Relaxed crystal structures

CuBeGaSe3 (Cm), relaxed in r2SCAN:
{"group": "Cm", "cell": {"a": 12.736, "b": 3.841, "c": 5.482, "beta": 115.42}, "sites": [["Cu", "2a", 0, 0, 0], ["Be", "2a", 0.3395, 0, 0.3417], ["Ga", "2a", 0.6694, 0, 0.6829], ["Se", "2a", 0.1771, 0, 0.4139], ["Se", "2a", 0.4933, 0, 0.7338], ["Se", "2a", 0.8373, 0, 0.1153]]}

CuBeGaSe3 (C2221), relaxed in r2SCAN:
{"group": "C222_1", "cell": {"a": 5.457, "b": 16.356, "c": 5.435}, "sites": [["Be", "4b", 0, 0.2507, 0.25], ["Cu", "4b", 0, 0.9107, 0.25], ["Ga", "4b", 0, 0.5862, 0.25], ["Se", "4a", 0.759, 0, 0], ["Se", "8c", 0.248, 0.1756, 1.0014]]}
